Relaxed structures from a DFT study of interstitial He at the antiphase boundary on (110) in InP (F-43m)

They can include metastable forms and reference structures, such as a clean host or a free molecule. Learned potentials proposed many of the starting structures, and made any amorphous part.

A guest at one site (HeIn96P96), relaxed in r2SCAN:
193
Lattice="0 11.8138 0 -12.5304 0 0 0 0 33.4291" pbc="T T T"
P -12.529 4.75 1
P -8.352 4.75 1
P -4.175 4.747 1.001
P -8.352 10.656 1.002
P -4.176 10.658 1
P 0.001 10.656 1.002
In -10.441 3.275 1.089
In -6.264 3.273 1.078
In -2.086 3.273 1.078
In -10.441 9.182 1.079
In -6.263 9.181 1.079
In -2.088 9.182 1.079
In -12.529 0.324 3.078
In -8.351 0.324 3.078
In -4.175 0.325 3.076
In -12.529 6.232 3.076
In -8.351 6.232 3.077
In -4.175 6.231 3.077
P -10.44 1.797 3.181
P -6.264 1.798 3.174
P -2.086 1.798 3.174
P -10.44 7.705 3.174
P -6.263 7.705 3.175
P -2.087 7.705 3.175
P -12.528 4.76 5.153
P -8.351 4.76 5.153
P -4.175 4.759 5.153
P -12.528 10.666 5.154
P -8.351 10.666 5.154
P -4.175 10.667 5.152
In -10.44 3.295 5.272
In -6.263 3.294 5.268
In -2.086 3.294 5.268
In -10.44 9.2 5.268
In -6.263 9.2 5.268
In -2.087 9.2 5.268
In -12.528 0.178 7.333
In -8.351 0.178 7.334
In -4.175 0.179 7.332
In -12.528 6.086 7.333
In -8.351 6.086 7.333
In -4.175 6.085 7.333
P -10.44 1.716 7.355
P -6.263 1.716 7.353
P -2.086 1.716 7.353
P -10.44 7.623 7.353
P -6.263 7.623 7.353
P -2.086 7.623 7.353
P -10.44 2.694 9.347
P -6.263 2.694 9.344
P -2.086 2.694 9.344
P -10.44 8.601 9.344
P -6.263 8.601 9.345
P -2.087 8.601 9.345
In -12.529 4.231 9.364
In -8.352 4.231 9.364
In -4.175 4.231 9.365
In -12.529 10.138 9.365
In -8.352 10.138 9.365
In -4.175 10.138 9.365
In -10.44 1.116 11.432
In -6.264 1.116 11.43
In -2.087 1.116 11.43
In -10.44 7.023 11.429
In -6.264 7.023 11.43
In -2.087 7.023 11.43
P -12.529 5.557 11.544
P -8.352 5.557 11.544
P -4.175 5.557 11.545
P -12.529 11.464 11.545
P -8.352 11.464 11.545
P -4.175 11.464 11.545
P -10.441 2.611 13.526
P -6.264 2.612 13.523
P -2.087 2.612 13.523
P -10.441 8.519 13.523
P -6.264 8.518 13.524
P -2.087 8.518 13.524
In -12.529 4.085 13.619
In -8.353 4.085 13.619
In -4.176 4.085 13.621
In -8.353 9.992 13.621
In -4.176 9.992 13.62
In 0.001 9.992 13.621
In -10.442 1.135 15.623
In -6.265 1.135 15.618
In -2.088 1.135 15.619
In -10.442 7.043 15.618
In -6.265 7.042 15.62
In -2.088 7.042 15.62
P -8.354 5.567 15.694
P -4.177 5.567 15.697
P 0.001 5.567 15.694
P -8.353 11.474 15.697
P -4.177 11.475 15.695
P 0 11.474 15.697
P -10.443 2.61 17.716
P -6.266 2.614 17.708
P -2.089 2.614 17.708
P -10.443 8.521 17.709
P -6.265 8.521 17.709
P -2.09 8.521 17.709
In -8.356 4.087 17.783
In -4.177 4.088 17.786
In 0.001 4.087 17.783
In -8.354 9.995 17.788
In -4.178 9.997 17.785
In -0.001 9.995 17.787
In -10.444 1.128 19.795
In -6.267 1.131 19.784
In -2.09 1.132 19.784
In -10.444 7.039 19.785
In -6.263 7.04 19.785
In -2.094 7.04 19.785
P -8.353 5.569 19.874
P -4.178 5.562 19.883
P -0.004 5.568 19.874
P -8.353 11.47 19.884
P -4.178 11.473 19.881
P -0.004 11.47 19.884
P -10.444 2.597 21.867
P -6.263 2.599 21.863
P -2.095 2.599 21.863
P -10.444 8.516 21.856
P -6.261 8.511 21.861
P -2.097 8.511 21.861
In -8.338 4.078 21.965
In -4.179 4.069 21.978
In -0.02 4.078 21.966
In -8.35 9.973 21.977
In -4.179 9.985 21.977
In -0.008 9.973 21.977
He -10.444 4.257 23.935
In -6.27 1.279 24.048
In -2.088 1.279 24.049
In -10.444 7.202 24.04
In -10.444 1.254 24.065
P -4.179 5.644 24.068
P -8.313 5.683 24.063
P -0.045 5.683 24.063
In -6.237 7.209 24.055
In -2.122 7.209 24.054
P -8.349 11.542 24.065
P -0.008 11.543 24.065
P -4.179 11.559 24.068
P -12.527 4.669 26.045
P -8.36 4.669 26.045
In -6.271 3.137 26.077
In -2.086 3.137 26.078
P -4.178 4.668 26.06
In -10.444 9.04 26.085
In -6.256 9.05 26.091
In -2.101 9.05 26.091
P -8.353 10.575 26.062
P -4.179 10.595 26.068
P -0.004 10.575 26.062
In -10.443 3.071 26.152
In -8.355 6.24 28.136
In -4.178 6.245 28.146
In 0 6.239 28.136
In -8.345 0.331 28.154
In -0.011 0.331 28.154
In -4.178 0.354 28.152
P -10.443 1.781 28.326
P -6.269 1.814 28.262
P -2.086 1.814 28.262
P -10.443 7.708 28.261
P -6.267 7.709 28.262
P -2.088 7.709 28.262
P -8.353 4.756 30.243
P -4.177 4.751 30.242
P -0.001 4.756 30.243
P -8.351 10.652 30.247
P -4.177 10.658 30.238
P -0.003 10.652 30.247
In -6.268 3.28 30.341
In -2.087 3.28 30.341
In -10.442 9.179 30.337
In -6.263 9.179 30.34
In -2.091 9.179 30.34
In -10.442 3.289 30.372
In -8.352 0.319 32.341
In -4.176 0.319 32.336
In 0 0.319 32.341
In -8.352 6.23 32.34
In -4.176 6.225 32.34
In 0 6.23 32.34
P -10.441 1.793 32.433
P -6.264 1.795 32.416
P -2.088 1.795 32.416
P -10.441 7.703 32.418
P -6.262 7.702 32.419
P -2.09 7.702 32.419

A guest at one site (HeIn96P96), relaxed in r2SCAN:
193
Lattice="0 11.8138 0 -12.5304 0 0 0 0 33.4291" pbc="T T T"
P -8.354 4.745 0.993
P -4.178 4.746 0.997
P -0.001 4.746 0.997
P -8.354 10.652 0.997
P -4.177 10.652 0.997
P -0.001 10.652 0.997
In -10.443 3.27 1.074
In -6.266 3.27 1.074
In -2.089 3.271 1.074
In -10.443 9.178 1.074
In -6.266 9.177 1.074
In -2.089 9.177 1.074
In -8.354 0.32 3.073
In -4.176 0.321 3.073
In -0.001 0.321 3.072
In -8.354 6.228 3.067
In -4.177 6.227 3.074
In 0 6.227 3.073
P -10.442 1.794 3.169
P -6.266 1.794 3.17
P -2.089 1.796 3.171
P -10.443 7.702 3.17
P -6.265 7.702 3.171
P -2.089 7.701 3.17
P -8.354 4.752 5.139
P -4.177 4.755 5.149
P 0 4.755 5.149
P -4.174 10.665 5.149
P -0.003 10.664 5.149
P -8.354 10.664 5.151
In -10.444 3.287 5.264
In -6.263 3.287 5.264
In -2.088 3.289 5.266
In -10.444 9.202 5.261
In -6.264 9.202 5.261
In -2.089 9.194 5.265
In -8.353 0.175 7.333
In -4.176 0.176 7.33
In 0 0.176 7.33
P -10.444 1.712 7.35
P -6.263 1.712 7.35
In -8.353 6.11 7.295
In -4.176 6.076 7.333
In 0 6.076 7.332
P -10.45 7.626 7.347
P -6.257 7.626 7.347
P -2.088 7.612 7.347
P -2.088 1.713 7.353
P -10.439 2.686 9.343
P -6.267 2.685 9.343
P -2.088 2.693 9.344
In -8.353 4.263 9.32
P -10.442 8.597 9.342
P -6.264 8.597 9.342
P -2.088 8.585 9.34
In -12.523 4.223 9.366
In -4.183 4.223 9.366
In -8.353 10.134 9.367
In -4.171 10.126 9.355
In -0.005 10.126 9.355
In -10.484 1.074 11.436
In -6.222 1.074 11.436
In -2.088 1.119 11.431
He -8.353 2.626 11.422
In -10.439 7.021 11.432
In -6.267 7.02 11.432
In -2.088 7.009 11.431
P -12.526 5.549 11.548
P -4.18 5.549 11.548
P -8.353 5.558 11.54
P -4.149 11.432 11.549
P -0.027 11.432 11.548
P -8.353 11.453 11.549
P -10.443 2.602 13.529
P -6.264 2.602 13.529
P -2.088 2.607 13.528
P -10.443 8.511 13.53
P -6.264 8.511 13.53
P -2.088 8.499 13.531
In -12.526 4.076 13.626
In -4.18 4.076 13.626
In -8.353 9.985 13.623
In -4.171 9.975 13.637
In -0.005 9.975 13.637
In -8.353 4.106 13.654
In -10.443 1.131 15.624
In -6.264 1.131 15.624
In -2.088 1.129 15.624
In -10.448 7.042 15.629
In -6.258 7.042 15.629
In -2.088 7.029 15.63
P -8.353 5.576 15.724
P -4.177 5.558 15.704
P 0.001 5.558 15.704
P -8.353 11.469 15.7
P -4.176 11.467 15.704
P 0 11.467 15.704
P -10.442 2.606 17.718
P -6.265 2.606 17.718
P -2.088 2.607 17.715
P -10.443 8.518 17.719
P -6.264 8.518 17.719
P -2.088 8.513 17.717
In -8.354 4.079 17.803
In -4.178 4.081 17.795
In 0.001 4.081 17.795
In -8.354 9.993 17.791
In -4.175 9.991 17.796
In -0.002 9.991 17.796
In -10.442 1.125 19.795
In -6.266 1.125 19.795
In -2.089 1.127 19.793
In -10.443 7.033 19.794
In -6.265 7.033 19.794
In -2.089 7.033 19.793
P -8.354 5.56 19.894
P -4.177 5.559 19.891
P 0 5.559 19.89
P -8.354 11.465 19.891
P -4.176 11.467 19.892
P -0.001 11.467 19.892
P -10.443 2.598 21.87
P -6.266 2.598 21.87
P -2.089 2.599 21.869
P -10.443 8.505 21.869
P -6.266 8.505 21.869
P -2.089 8.505 21.869
In -8.354 4.064 21.986
In -4.178 4.064 21.985
In 0 4.064 21.985
In -8.354 9.971 21.984
In -4.177 9.971 21.985
In -0.001 9.971 21.985
In -10.443 1.272 24.05
In -6.266 1.272 24.05
In -2.089 1.273 24.049
In -10.443 7.18 24.05
In -6.266 7.18 24.05
In -2.089 7.179 24.05
P -8.355 5.642 24.07
P -4.178 5.642 24.07
P -0.001 5.642 24.07
P -8.355 11.549 24.069
P -4.178 11.549 24.07
P -0.001 11.549 24.07
In -10.443 3.127 26.081
In -6.266 3.127 26.082
In -2.09 3.127 26.081
P -8.355 4.664 26.062
P -4.178 4.664 26.061
P -0.001 4.664 26.061
In -10.443 9.034 26.081
In -6.266 9.034 26.081
In -2.09 9.034 26.081
P -8.355 10.571 26.061
P -4.178 10.571 26.061
P -0.001 10.571 26.061
In -8.355 0.335 28.146
In -4.178 0.335 28.146
In -0.001 0.335 28.146
In -8.355 6.243 28.146
In -4.178 6.242 28.146
In -0.001 6.242 28.146
P -10.443 1.801 28.262
P -6.266 1.801 28.262
P -2.09 1.802 28.262
P -10.443 7.708 28.262
P -6.266 7.708 28.262
P -2.09 7.708 28.262
P -8.355 4.747 30.239
P -4.178 4.747 30.24
P -0.001 4.747 30.24
P -8.355 10.654 30.24
P -4.178 10.654 30.24
P -0.001 10.654 30.24
In -10.443 3.273 30.337
In -6.266 3.273 30.337
In -2.09 3.274 30.337
In -10.443 9.181 30.337
In -6.266 9.181 30.337
In -2.09 9.18 30.337
In -8.355 0.317 32.336
In -4.178 0.317 32.336
In -0.001 0.317 32.336
In -8.355 6.224 32.333
In -4.178 6.224 32.336
In -0.001 6.224 32.336
P -10.443 1.792 32.413
P -6.266 1.792 32.413
P -2.089 1.792 32.414
P -10.443 7.699 32.413
P -6.266 7.699 32.413
P -2.089 7.699 32.413

A guest at one site (HeIn96P96), relaxed in r2SCAN:
193
Lattice="0 11.8138 0 -12.5304 0 0 0 0 33.4291" pbc="T T T"
P -12.527 4.745 0.997
P -8.35 4.744 0.995
P -4.173 4.745 0.997
P -12.527 10.652 0.997
P -8.35 10.652 0.997
P -4.173 10.652 0.997
In -10.439 3.27 1.075
In -6.262 3.27 1.075
In -2.085 3.27 1.075
In -10.439 9.177 1.074
In -6.261 9.178 1.074
In -2.085 9.177 1.075
In -12.528 0.32 3.073
In -8.351 0.32 3.073
In -4.174 0.32 3.073
In -12.527 6.227 3.073
In -8.351 6.228 3.07
In -4.174 6.228 3.073
P -10.439 1.794 3.171
P -6.262 1.794 3.171
P -2.085 1.795 3.171
P -10.439 7.701 3.17
P -6.262 7.701 3.17
P -2.085 7.701 3.171
P -12.528 4.756 5.149
P -8.352 4.755 5.144
P -4.175 4.756 5.149
P -12.529 10.662 5.149
P -8.352 10.662 5.149
P -4.174 10.662 5.149
In -10.44 3.289 5.264
In -6.263 3.29 5.264
In -2.086 3.292 5.264
In -10.44 9.197 5.263
In -6.263 9.197 5.263
In -2.086 9.196 5.264
In -8.353 0.174 7.329
In -4.174 0.176 7.328
In -0.001 0.176 7.328
P -10.442 1.711 7.348
P -6.264 1.711 7.348
P -2.088 1.715 7.349
In -8.353 6.084 7.322
In -4.176 6.081 7.33
In 0.001 6.08 7.33
P -10.442 7.62 7.349
P -6.264 7.62 7.349
P -2.088 7.618 7.35
P -10.443 2.685 9.341
P -6.266 2.685 9.341
P -2.089 2.688 9.343
In -8.355 4.22 9.343
P -10.445 8.603 9.337
P -6.264 8.603 9.337
P -2.09 8.594 9.342
In -4.179 4.225 9.362
In 0 4.225 9.362
In -8.355 10.139 9.365
In -4.174 10.137 9.361
In -0.005 10.137 9.36
In -10.446 1.113 11.434
In -6.266 1.114 11.434
In -2.091 1.109 11.43
In -10.456 7.029 11.421
In -6.257 7.029 11.421
In -2.091 7.011 11.424
P -4.18 5.549 11.543
P -0.002 5.549 11.543
P -8.356 5.578 11.503
P -8.356 11.46 11.547
P -4.179 11.457 11.544
P -0.003 11.457 11.544
P -10.442 2.606 13.526
P -6.272 2.606 13.525
P -2.092 2.607 13.523
P -10.446 8.51 13.524
P -6.269 8.51 13.524
P -2.092 8.498 13.521
In -8.358 4.121 13.566
In -4.186 4.076 13.62
In 0.001 4.076 13.62
In -8.357 9.985 13.624
In -4.176 9.974 13.612
In -0.008 9.974 13.612
In -10.49 1.095 15.623
In -6.225 1.094 15.622
In -2.092 1.136 15.621
In -10.443 7.034 15.623
In -6.272 7.035 15.623
In -2.092 7.026 15.622
He -8.357 2.605 15.665
P -8.358 5.561 15.696
P -4.184 5.557 15.699
P -0.001 5.556 15.699
P -4.154 11.441 15.7
P -0.031 11.441 15.699
P -8.358 11.464 15.698
P -10.448 2.605 17.716
P -6.267 2.605 17.716
P -2.093 2.608 17.715
P -10.446 8.512 17.715
P -6.269 8.513 17.715
P -2.092 8.501 17.717
In -8.358 4.111 17.832
In -4.184 4.079 17.793
In -0.001 4.079 17.794
In -8.358 9.989 17.787
In -4.177 9.978 17.802
In -0.008 9.978 17.802
In -10.448 1.127 19.79
In -6.267 1.127 19.79
In -2.092 1.124 19.79
In -10.453 7.04 19.797
In -6.261 7.041 19.797
In -2.092 7.027 19.797
P -8.357 5.578 19.917
P -4.181 5.556 19.891
P -0.003 5.556 19.891
P -8.357 11.466 19.886
P -4.179 11.464 19.89
P -0.004 11.464 19.89
P -10.444 2.595 21.87
P -6.267 2.595 21.87
P -2.09 2.597 21.867
P -10.445 8.509 21.873
P -6.266 8.509 21.873
P -2.09 8.504 21.87
In -8.356 4.059 21.995
In -4.18 4.062 21.985
In -0.001 4.062 21.985
In -8.356 9.975 21.981
In -4.177 9.973 21.986
In -0.004 9.973 21.986
In -2.089 1.275 24.049
In -2.089 7.179 24.05
In -10.442 1.272 24.051
In -6.266 1.272 24.051
P -8.354 5.642 24.073
P -4.177 5.641 24.069
P -0.001 5.641 24.069
In -10.443 7.179 24.05
In -6.265 7.179 24.05
P -8.354 11.549 24.07
P -4.177 11.55 24.071
P -0.001 11.55 24.071
In -10.441 3.127 26.083
In -6.264 3.127 26.083
In -2.087 3.128 26.082
P -8.353 4.665 26.064
P -4.176 4.665 26.062
P 0.001 4.665 26.062
In -10.441 9.034 26.082
In -6.264 9.034 26.082
In -2.087 9.034 26.082
P -8.353 10.571 26.061
P -4.175 10.572 26.062
P 0 10.572 26.062
In -12.528 0.336 28.147
In -8.351 0.335 28.146
In -4.174 0.336 28.147
In -12.528 6.243 28.147
In -8.351 6.243 28.148
In -4.174 6.243 28.147
P -10.44 1.801 28.263
P -6.263 1.801 28.263
P -2.086 1.802 28.262
P -10.44 7.709 28.263
P -6.263 7.709 28.262
P -2.086 7.709 28.263
P -12.527 4.747 30.24
P -8.351 4.747 30.24
P -4.174 4.747 30.24
P -12.528 10.654 30.24
P -8.351 10.654 30.24
P -4.174 10.654 30.24
In -10.439 3.274 30.338
In -6.262 3.273 30.338
In -2.085 3.274 30.338
In -10.439 9.181 30.338
In -6.262 9.181 30.338
In -2.085 9.18 30.338
In -12.527 0.317 32.336
In -8.35 0.317 32.336
In -4.173 0.317 32.336
In -12.527 6.223 32.336
In -8.35 6.224 32.335
In -4.173 6.223 32.336
P -10.439 1.791 32.414
P -6.262 1.791 32.414
P -2.085 1.792 32.414
P -10.439 7.698 32.414
P -6.262 7.698 32.414
P -2.085 7.698 32.414

A guest at one site (HeIn96P96), relaxed in r2SCAN:
193
Lattice="0 11.8138 0 -12.5304 0 0 0 0 33.4291" pbc="T T T"
P -8.322 4.734 1.002
P -0.033 4.734 1.003
P -4.177 4.757 1
He -10.442 6.241 1.05
P -8.351 10.668 1
P -4.177 10.662 1
P -0.003 10.669 1
In -10.443 3.273 1.078
In -6.248 3.264 1.077
In -2.107 3.264 1.077
In -10.443 9.199 1.076
In -6.266 9.188 1.078
In -2.088 9.188 1.078
In -8.352 0.332 3.08
In -4.177 0.322 3.083
In -0.003 0.332 3.08
In -8.344 6.236 3.089
In -4.177 6.237 3.078
In -0.01 6.236 3.089
P -10.443 1.802 3.178
P -6.261 1.8 3.18
P -2.094 1.8 3.18
P -10.443 7.73 3.204
P -6.262 7.716 3.178
P -2.092 7.716 3.178
P -8.352 4.764 5.162
P -4.177 4.768 5.156
P -0.002 4.764 5.163
P -8.351 10.679 5.16
P -4.177 10.671 5.161
P -0.004 10.679 5.16
In -10.442 3.3 5.271
In -6.263 3.299 5.272
In -2.091 3.299 5.272
In -10.443 9.221 5.287
In -6.266 9.208 5.274
In -2.088 9.208 5.274
In -8.352 0.189 7.34
In -4.177 0.186 7.34
In -0.002 0.189 7.34
In -8.355 6.094 7.34
In -4.177 6.093 7.337
In 0.001 6.094 7.341
P -10.442 1.725 7.359
P -6.264 1.725 7.36
P -2.09 1.725 7.36
P -10.442 7.634 7.362
P -6.266 7.63 7.359
P -2.088 7.63 7.359
P -6.266 8.609 9.35
P -2.088 8.609 9.35
P -10.442 2.702 9.35
P -6.265 2.704 9.351
P -2.089 2.704 9.351
In -8.354 4.24 9.372
In -4.177 4.241 9.371
In 0 4.24 9.372
P -10.442 8.61 9.354
In -8.354 10.147 9.371
In -4.177 10.146 9.371
In 0 10.147 9.371
In -10.442 1.125 11.436
In -6.265 1.126 11.435
In -2.089 1.125 11.435
In -10.442 7.032 11.437
In -6.266 7.032 11.435
In -2.088 7.032 11.436
P -8.354 5.566 11.552
P -4.177 5.567 11.551
P 0 5.566 11.552
P -8.353 11.474 11.551
P -4.177 11.473 11.55
P 0 11.473 11.551
P -10.442 2.621 13.529
P -6.265 2.621 13.529
P -2.089 2.621 13.529
P -10.442 8.528 13.529
P -6.265 8.528 13.529
P -2.088 8.528 13.529
In -8.353 4.094 13.627
In -4.177 4.095 13.626
In 0 4.094 13.627
In -8.353 10.002 13.627
In -4.177 10.002 13.626
In 0 10.002 13.627
In -10.442 1.145 15.625
In -6.265 1.145 15.625
In -2.089 1.145 15.625
In -10.442 7.052 15.624
In -6.265 7.052 15.625
In -2.088 7.052 15.625
P -8.353 5.577 15.702
P -4.177 5.577 15.702
P 0 5.577 15.702
P -8.353 11.484 15.702
P -4.177 11.484 15.702
P 0 11.484 15.702
P -10.442 2.624 17.714
P -6.265 2.624 17.714
P -2.088 2.624 17.714
P -10.442 8.531 17.714
P -6.265 8.531 17.715
P -2.088 8.531 17.715
In -8.353 4.098 17.792
In -4.177 4.099 17.792
In 0 4.098 17.792
In -8.353 10.006 17.792
In -4.177 10.005 17.793
In 0 10.006 17.792
In -10.442 1.142 19.79
In -6.265 1.142 19.791
In -2.089 1.142 19.791
In -10.442 7.048 19.789
In -6.265 7.049 19.79
In -2.088 7.049 19.791
P -8.353 5.575 19.888
P -4.177 5.575 19.888
P 0 5.575 19.888
P -8.353 11.482 19.888
P -4.177 11.482 19.888
P 0 11.482 19.888
P -10.442 2.614 21.866
P -6.265 2.614 21.866
P -2.089 2.614 21.866
P -10.442 8.521 21.863
P -6.265 8.521 21.866
P -2.088 8.521 21.866
In -8.353 4.079 21.981
In -4.177 4.08 21.982
In 0 4.079 21.981
In -8.354 9.987 21.981
In -4.177 9.986 21.982
In 0 9.987 21.981
In -10.442 1.288 24.046
In -6.265 1.288 24.046
In -2.089 1.288 24.046
In -10.442 7.195 24.042
In -6.266 7.195 24.046
In -2.088 7.195 24.046
P -8.354 5.657 24.066
P -4.177 5.659 24.066
P 0 5.657 24.066
P -8.353 11.565 24.065
P -4.177 11.563 24.067
P 0 11.565 24.065
In -10.442 3.142 26.078
In -6.264 3.143 26.077
In -2.09 3.143 26.077
P -8.354 4.679 26.057
P -4.177 4.681 26.057
P 0 4.679 26.057
In -6.266 9.049 26.079
In -2.088 9.049 26.079
In -10.442 9.05 26.07
P -8.354 10.588 26.057
P -4.177 10.585 26.059
P 0 10.588 26.057
In -4.177 0.35 28.143
In -8.351 0.356 28.14
In -0.003 0.356 28.14
In -8.354 6.255 28.143
In -4.177 6.256 28.145
In 0 6.255 28.144
P -10.442 7.722 28.247
P -10.442 1.817 28.259
P -6.262 1.819 28.258
P -2.091 1.82 28.258
P -6.266 7.721 28.259
P -2.088 7.721 28.259
P -8.353 4.76 30.239
P -4.177 4.762 30.24
P -0.001 4.76 30.239
P -8.348 10.675 30.232
P -4.177 10.663 30.233
P -0.006 10.675 30.232
In -10.442 3.287 30.337
In -6.264 3.286 30.337
In -2.09 3.286 30.338
In -10.442 9.214 30.306
In -6.267 9.192 30.334
In -2.088 9.192 30.334
In -8.353 0.328 32.335
In -4.177 0.318 32.331
In -0.002 0.328 32.335
In -8.352 6.238 32.335
In -4.177 6.236 32.338
In -0.002 6.238 32.335
P -10.442 1.801 32.412
P -6.261 1.797 32.409
P -2.094 1.797 32.409
P -10.442 7.745 32.374
P -6.264 7.713 32.414
P -2.09 7.713 32.414

A guest at one site (HeIn96P96), relaxed in r2SCAN:
193
Lattice="0 11.8138 0 -12.5304 0 0 0 0 33.4291" pbc="T T T"
P -8.353 4.759 1.002
P -4.177 4.759 1.002
P 0 4.76 1
P -8.353 10.666 1.002
P -4.177 10.666 1.002
P 0 10.665 1.002
In -10.442 3.285 1.081
In -6.265 3.283 1.078
In -2.088 3.285 1.081
In -10.441 9.191 1.078
In -6.265 9.191 1.081
In -2.088 9.191 1.078
In -8.354 0.335 3.077
In -4.177 0.335 3.077
In 0 0.334 3.078
In -8.353 6.241 3.078
In -4.177 6.241 3.078
In 0 6.242 3.076
P -10.442 1.808 3.177
P -6.265 1.809 3.175
P -2.088 1.808 3.177
P -10.442 7.715 3.175
P -6.265 7.715 3.177
P -2.089 7.715 3.175
P -8.354 4.77 5.154
P -4.177 4.77 5.154
P 0 4.771 5.152
P -8.354 10.677 5.154
P -4.177 10.677 5.154
P 0 10.677 5.154
In -10.442 3.304 5.27
In -6.265 3.304 5.268
In -2.088 3.305 5.269
In -10.442 9.211 5.268
In -6.265 9.211 5.269
In -2.089 9.211 5.268
In -8.354 0.19 7.334
In -4.177 0.19 7.334
In -0.001 0.19 7.334
In -8.354 6.097 7.334
In -4.177 6.097 7.334
In -0.001 6.097 7.332
P -10.443 1.727 7.355
P -6.266 1.728 7.354
P -2.089 1.727 7.355
P -10.442 7.634 7.354
P -6.266 7.634 7.355
P -2.089 7.635 7.354
P -10.443 2.705 9.346
P -6.266 2.706 9.346
P -2.089 2.705 9.346
P -10.443 8.613 9.345
P -6.266 8.612 9.346
P -2.09 8.613 9.345
In -8.355 4.243 9.366
In -4.178 4.243 9.366
In -0.001 4.243 9.363
In -8.354 10.15 9.366
In -4.178 10.15 9.366
In -0.001 10.15 9.366
In -10.443 1.128 11.432
In -6.267 1.129 11.432
In -2.09 1.128 11.432
In -10.443 7.036 11.43
In -6.267 7.035 11.431
In -2.09 7.036 11.43
P -8.355 5.569 11.546
P -4.178 5.569 11.546
P -0.001 5.57 11.542
P -8.355 11.476 11.546
P -4.179 11.476 11.546
P -0.001 11.476 11.547
P -10.443 2.624 13.526
P -6.267 2.626 13.525
P -2.09 2.624 13.526
P -10.443 8.532 13.524
P -6.267 8.53 13.525
P -2.09 8.532 13.524
In -8.356 4.099 13.622
In -4.178 4.099 13.622
In -0.002 4.097 13.615
In -8.354 10.005 13.622
In -4.179 10.005 13.622
In -0.002 10.005 13.623
In -10.443 1.147 15.622
In -2.09 1.147 15.622
In -6.267 1.152 15.622
In -10.442 7.056 15.62
In -6.267 7.056 15.622
In -2.091 7.056 15.62
P -8.355 5.58 15.7
P -4.178 5.58 15.7
P -0.001 5.582 15.688
P -8.353 11.489 15.697
P -4.18 11.489 15.697
P -0.001 11.487 15.7
P -10.443 2.622 17.715
P -6.267 2.626 17.716
P -2.09 2.622 17.715
P -10.442 8.542 17.706
P -6.267 8.534 17.712
P -2.092 8.542 17.706
In -8.357 4.1 17.789
In -4.176 4.1 17.789
In -0.001 4.096 17.768
In -8.353 10.014 17.788
In -4.181 10.014 17.788
In -0.001 10.015 17.795
In -6.266 1.143 19.794
In -10.442 1.15 19.802
In -2.09 1.151 19.802
P -0.001 5.604 19.839
In -6.266 7.039 19.779
In -10.434 7.066 19.784
In -2.099 7.066 19.783
P -8.358 5.574 19.886
P -4.174 5.574 19.886
P -8.355 11.484 19.889
P -4.177 11.484 19.889
P -0.001 11.488 19.893
P -10.449 2.62 21.879
P -6.266 2.615 21.87
P -2.084 2.62 21.879
In -0.001 4.126 21.915
P -10.451 8.524 21.868
P -6.266 8.501 21.857
P -2.081 8.524 21.868
In -8.359 4.077 21.981
In -4.174 4.077 21.981
In -8.349 9.967 21.966
In -4.183 9.967 21.966
In -0.001 10.009 21.999
In -6.266 7.192 24.048
In -10.367 1.258 24.059
In -6.266 1.287 24.05
In -2.164 1.257 24.059
He -0.001 2.764 24.092
P -8.354 5.658 24.069
P -4.177 5.658 24.069
P 0 5.668 24.06
In -10.442 7.198 24.05
In -2.089 7.198 24.05
P -8.319 11.524 24.063
P -4.213 11.523 24.063
P 0 11.591 24.083
In -10.404 3.134 26.094
In -6.265 3.144 26.083
In -2.126 3.134 26.094
P -8.342 4.692 26.067
P -4.188 4.693 26.067
P 0 4.666 26.05
In -10.443 9.049 26.083
In -6.265 9.033 26.091
In -2.087 9.049 26.083
P -8.347 10.576 26.069
P -4.183 10.576 26.069
P 0 10.588 26.062
In 0.001 0.348 28.148
In 0.001 6.242 28.138
In -8.351 0.348 28.151
In -4.178 0.348 28.151
In -8.353 6.261 28.156
In -4.176 6.261 28.156
P -10.44 1.813 28.274
P -6.264 1.817 28.264
P -2.089 1.813 28.274
P -10.447 7.719 28.262
P -6.265 7.722 28.277
P -2.082 7.719 28.262
P -8.354 4.76 30.246
P -4.175 4.76 30.245
P 0.001 4.761 30.243
P -8.355 10.666 30.244
P -4.174 10.666 30.244
P 0.001 10.669 30.244
In -10.442 3.287 30.347
In -6.265 3.288 30.341
In -2.087 3.287 30.347
In -10.444 9.191 30.339
In -6.265 9.197 30.348
In -2.085 9.191 30.339
In -8.354 0.33 32.34
In -4.175 0.33 32.34
In 0.001 0.329 32.341
In -8.353 6.237 32.341
In -4.176 6.237 32.341
In 0.001 6.238 32.338
P -10.442 1.805 32.422
P -6.265 1.805 32.416
P -2.087 1.805 32.422
P -10.441 7.712 32.417
P -6.265 7.712 32.421
P -2.088 7.712 32.417
